Relaxed point defects in CoNiBeB (F-43m)

Each is one defect in a periodic cell, named by the atoms that it adds and removes. Nearby atoms may have rearranged, and its site needn't be the most stable one. Unless it was free, the lattice is the bulk crystal's, which may come from another functional.

One interstitial H atom (B16Be16Co16HNi16, net moment 0.1 μB), relaxed in r2SCAN with the lattice free:
65
Lattice="5.049 5.0655 -5.049 -0.0031 10.1311 -10.1012 -10.098 0 10.098" pbc="T T T"
Co 3.805 13.936 -13.895
Be 2.539 12.691 -12.625
B 2.541 15.174 -12.624
Ni 1.27 11.404 -11.367
Co 1.27 13.936 -11.359
B 0.01 10.152 -10.105
B 2.526 12.647 -10.104
Be 0.01 12.658 -10.105
Co -1.249 13.936 -8.851
Ni 1.266 8.872 -8.839
Ni -1.25 11.404 -8.844
Co 1.276 11.405 -8.84
Be 2.526 7.629 -7.569
Be 0.011 10.146 -7.577
B 2.532 10.108 -7.575
Co 3.796 6.34 -6.319
Ni -1.257 8.85 -6.323
Co 1.263 8.854 -6.306
Ni -3.777 11.404 -6.316
Co -1.268 11.414 -6.335
Co -3.785 13.936 -6.316
B 0.012 5.09 -5.055
Be 0.012 7.417 -5.055
H 0.012 8.957 -5.055
Be -2.511 10.146 -5.056
B -5.039 10.152 -5.056
Be -5.039 12.658 -5.056
Ni -1.266 6.313 -3.777
Co 1.294 6.316 -3.772
Ni -3.773 8.872 -3.801
Co -1.239 8.854 -3.804
Ni -6.3 11.404 -3.796
Co -3.773 11.405 -3.79
B 0.014 2.552 -2.516
Be 0.013 5.062 -2.521
B -5.039 7.618 -2.545
Be -2.502 7.629 -2.541
Be -5.038 10.127 -2.539
B -2.508 10.108 -2.535
B -5.038 12.647 -2.54
Ni -1.253 3.807 -1.26
Co -1.252 6.34 -1.27
Ni -3.757 6.352 -1.286
Ni -6.297 8.867 -1.266
Co -3.777 8.867 -1.266
Co -6.32 11.381 -1.288
B -2.502 2.516 -0.005
Be -2.515 5.08 -0.005
B -5.037 5.376 -0.006
B -7.576 7.618 -0.008
Be -5.037 7.582 -0.006
Be -7.571 10.127 -0.006
Ni -3.768 3.784 1.263
Co -3.757 6.349 1.274
Ni -6.317 6.352 1.274
Co -6.297 8.867 1.254
B -5.037 2.516 2.529
Be -2.515 2.56 2.516
B -2.517 5.043 2.514
Be -5.036 5.08 2.517
Ni -6.291 3.807 3.779
Ni -8.808 6.313 3.765
B -7.547 2.552 5.045
Be -7.552 5.062 5.044
Ni -8.826 3.802 6.304
